Relaxed structures: TlInCd2F4Cl2

Hydrostatic pressure was applied to TlInCd2F4Cl2. The atoms and the lattice relaxed at each pressure.

TlInCd2F4Cl2 (I4mm), relaxed in r2SCAN (our DFT code):
{"group": "I4mm", "cell": {"a": 6.26, "c": 10.784}, "sites": [["Cd", "4b", 0, 0.5, 0.3247], ["Cl", "4b", 0, 0.5, 0.0897], ["F", "8c", 0.2447, 0.2447, 0.8563], ["In", "2a", 0, 0, 0.0046], ["Tl", "2a", 0, 0, 0.52]]}

TlInCd2F4Cl2 (I4mm), relaxed in PBEsol (our DFT code):
{"group": "I4mm", "cell": {"a": 6.164, "c": 11.042}, "sites": [["Cd", "4b", 0, 0.5, 0.1796], ["Cl", "4b", 0, 0.5, 0.405], ["F", "8c", 0.2457, 0.2457, 0.1376], ["In", "2a", 0, 0, 0.9942], ["Tl", "2a", 0, 0, 0.4792]]}

TlInCd2F4Cl2 (I4mm), relaxed in r2SCAN-L (VASP):
{"group": "I4mm", "cell": {"a": 6.283, "c": 10.785}, "sites": [["Cd", "4b", 0, 0.5, 0.1736], ["Cl", "4b", 0, 0.5, 0.4088], ["F", "8c", 0.2451, 0.2451, 0.1402], ["In", "2a", 0, 0, 0.9909], ["Tl", "2a", 0, 0, 0.4768]]}

TlInCd2F4Cl2 (I4mm), relaxed in r2SCAN+SOC (our DFT code):
{"group": "I4mm", "cell": {"a": 6.256, "c": 10.785}, "sites": [["Cd", "4b", 0, 0.5, 0.3246], ["Cl", "4b", 0, 0.5, 0.0897], ["F", "8c", 0.2447, 0.2447, 0.8564], ["In", "2a", 0, 0, 0.0044], ["Tl", "2a", 0, 0, 0.5201]]}

TlInCd2F4Cl2 (I4mm), relaxed in LDA (SIESTA):
{"group": "I4mm", "cell": {"a": 6.054, "c": 10.615}, "sites": [["Cd", "4b", 0, 0.5, 0.3159], ["Cl", "4b", 0, 0.5, 0.0848], ["F", "8c", 0.2449, 0.2449, 0.8629], ["In", "2a", 0, 0, 0.0086], ["Tl", "2a", 0, 0, 0.5175]]}

TlInCd2F4Cl2 (I4mm), at 1 GPa, relaxed in r2SCAN (our DFT code):
{"group": "I4mm", "cell": {"a": 6.237, "c": 10.621}, "sites": [["Cd", "4b", 0, 0.5, 0.1776], ["Cl", "4b", 0, 0.5, 0.4149], ["F", "8c", 0.2443, 0.2443, 0.1471], ["In", "2a", 0, 0, 0.9955], ["Tl", "2a", 0, 0, 0.4802]]}

TlInCd2F4Cl2 (I4mm), at 1 GPa, relaxed in PBEsol (our DFT code):
{"group": "I4mm", "cell": {"a": 6.186, "c": 10.621}, "sites": [["Cd", "4b", 0, 0.5, 0.1807], ["Cl", "4b", 0, 0.5, 0.4153], ["F", "8c", 0.2454, 0.2454, 0.1453], ["In", "2a", 0, 0, 0.9949], ["Tl", "2a", 0, 0, 0.481]]}

TlInCd2F4Cl2 (I4mm), at 1 GPa, relaxed in r2SCAN-L (VASP):
{"group": "I4mm", "cell": {"a": 6.256, "c": 10.635}, "sites": [["Cd", "4b", 0, 0.5, 0.3237], ["Cl", "4b", 0, 0.5, 0.0866], ["F", "8c", 0.2448, 0.2448, 0.8565], ["In", "2a", 0, 0, 0.0094], ["Tl", "2a", 0, 0, 0.5227]]}

TlInCd2F4Cl2 (I4mm), at 1 GPa, relaxed in r2SCAN+SOC (our DFT code):
{"group": "I4mm", "cell": {"a": 6.232, "c": 10.627}, "sites": [["Cd", "4b", 0, 0.5, 0.3249], ["Cl", "4b", 0, 0.5, 0.0878], ["F", "8c", 0.2445, 0.2445, 0.8558], ["In", "2a", 0, 0, 0.0074], ["Tl", "2a", 0, 0, 0.5225]]}

TlInCd2F4Cl2 (I4mm), at 1 GPa, relaxed in HSE06 (VASP):
{"group": "I4mm", "cell": {"a": 6.242, "c": 10.889}, "sites": [["Cd", "4b", 0, 0.5, 0.1819], ["Cl", "4b", 0, 0.5, 0.413], ["F", "8c", 0.2458, 0.2458, 0.1461], ["In", "2a", 0, 0, 0.9947], ["Tl", "2a", 0, 0, 0.4803]]}

TlInCd2F4Cl2 (I4mm), at 1 GPa, relaxed in LDA (SIESTA):
{"group": "I4mm", "cell": {"a": 6.034, "c": 10.494}, "sites": [["Cd", "4b", 0, 0.5, 0.1817], ["Cl", "4b", 0, 0.5, 0.4143], ["F", "8c", 0.2446, 0.2446, 0.1345], ["In", "2a", 0, 0, 0.9861], ["Tl", "2a", 0, 0, 0.4774]]}

TlInCd2F4Cl2 (I4mm), at 2 GPa, relaxed in r2SCAN (our DFT code):
{"group": "I4mm", "cell": {"a": 6.209, "c": 10.507}, "sites": [["Cd", "4b", 0, 0.5, 0.3249], ["Cl", "4b", 0, 0.5, 0.0865], ["F", "8c", 0.2441, 0.2441, 0.8553], ["In", "2a", 0, 0, 0.0098], ["Tl", "2a", 0, 0, 0.5247]]}

TlInCd2F4Cl2 (I4mm), at 2 GPa, relaxed in PBEsol (our DFT code):
{"group": "I4mm", "cell": {"a": 6.161, "c": 10.485}, "sites": [["Cd", "4b", 0, 0.5, 0.1806], ["Cl", "4b", 0, 0.5, 0.417], ["F", "8c", 0.2452, 0.2452, 0.1458], ["In", "2a", 0, 0, 0.992], ["Tl", "2a", 0, 0, 0.4788]]}

TlInCd2F4Cl2 (I4mm), at 2 GPa, relaxed in r2SCAN-L (VASP):
{"group": "I4mm", "cell": {"a": 6.227, "c": 10.523}, "sites": [["Cd", "4b", 0, 0.5, 0.3234], ["Cl", "4b", 0, 0.5, 0.0853], ["F", "8c", 0.2446, 0.2446, 0.8562], ["In", "2a", 0, 0, 0.0117], ["Tl", "2a", 0, 0, 0.5248]]}

TlInCd2F4Cl2 (I4mm), at 2 GPa, relaxed in r2SCAN+SOC (our DFT code):
{"group": "I4mm", "cell": {"a": 6.204, "c": 10.512}, "sites": [["Cd", "4b", 0, 0.5, 0.3247], ["Cl", "4b", 0, 0.5, 0.0865], ["F", "8c", 0.2442, 0.2442, 0.8555], ["In", "2a", 0, 0, 0.01], ["Tl", "2a", 0, 0, 0.5246]]}

TlInCd2F4Cl2 (I4mm), at 2 GPa, relaxed in HSE06 (our DFT code):
{"group": "I4mm", "cell": {"a": 6.214, "c": 10.724}, "sites": [["Cd", "4b", 0, 0.5, 0.1803], ["Cl", "4b", 0, 0.5, 0.4145], ["F", "8c", 0.2456, 0.2456, 0.1475], ["In", "2a", 0, 0, 0.9921], ["Tl", "2a", 0, 0, 0.4776]]}

TlInCd2F4Cl2 (I4mm), at 2 GPa, relaxed in LDA (SIESTA):
{"group": "I4mm", "cell": {"a": 6.012, "c": 10.396}, "sites": [["Cd", "4b", 0, 0.5, 0.1823], ["Cl", "4b", 0, 0.5, 0.4158], ["F", "8c", 0.2444, 0.2444, 0.1345], ["In", "2a", 0, 0, 0.9836], ["Tl", "2a", 0, 0, 0.4755]]}

TlInCd2F4Cl2 (I4mm), at 4 GPa, relaxed in r2SCAN (our DFT code):
{"group": "I4mm", "cell": {"a": 6.154, "c": 10.33}, "sites": [["Cd", "4b", 0, 0.5, 0.3237], ["Cl", "4b", 0, 0.5, 0.0842], ["F", "8c", 0.2436, 0.2436, 0.855], ["In", "2a", 0, 0, 0.0146], ["Tl", "2a", 0, 0, 0.5284]]}

TlInCd2F4Cl2 (I4mm), at 4 GPa, relaxed in PBEsol (our DFT code):
{"group": "I4mm", "cell": {"a": 6.106, "c": 10.299}, "sites": [["Cd", "4b", 0, 0.5, 0.3208], ["Cl", "4b", 0, 0.5, 0.083], ["F", "8c", 0.2448, 0.2448, 0.8568], ["In", "2a", 0, 0, 0.0159], ["Tl", "2a", 0, 0, 0.5279]]}

TlInCd2F4Cl2 (I4mm), at 4 GPa, relaxed in r2SCAN-L (VASP):
{"group": "I4mm", "cell": {"a": 6.17, "c": 10.354}, "sites": [["Cd", "4b", 0, 0.5, 0.3219], ["Cl", "4b", 0, 0.5, 0.0828], ["F", "8c", 0.244, 0.244, 0.8561], ["In", "2a", 0, 0, 0.0167], ["Tl", "2a", 0, 0, 0.5283]]}

TlInCd2F4Cl2 (I4mm), at 4 GPa, relaxed in r2SCAN+SOC (our DFT code):
{"group": "I4mm", "cell": {"a": 6.15, "c": 10.336}, "sites": [["Cd", "4b", 0, 0.5, 0.1738], ["Cl", "4b", 0, 0.5, 0.4131], ["F", "8c", 0.2437, 0.2437, 0.142], ["In", "2a", 0, 0, 0.9825], ["Tl", "2a", 0, 0, 0.4689]]}

TlInCd2F4Cl2 (I4mm), at 4 GPa, relaxed in HSE06 (our DFT code):
{"group": "I4mm", "cell": {"a": 6.169, "c": 10.463}, "sites": [["Cd", "4b", 0, 0.5, 0.3229], ["Cl", "4b", 0, 0.5, 0.0853], ["F", "8c", 0.2452, 0.2452, 0.8544], ["In", "2a", 0, 0, 0.0155], ["Tl", "2a", 0, 0, 0.5295]]}

TlInCd2F4Cl2 (I4mm), at 4 GPa, relaxed in LDA (SIESTA):
{"group": "I4mm", "cell": {"a": 5.963, "c": 10.253}, "sites": [["Cd", "4b", 0, 0.5, 0.3128], ["Cl", "4b", 0, 0.5, 0.0784], ["F", "8c", 0.2439, 0.2439, 0.8632], ["In", "2a", 0, 0, 0.0182], ["Tl", "2a", 0, 0, 0.5252]]}
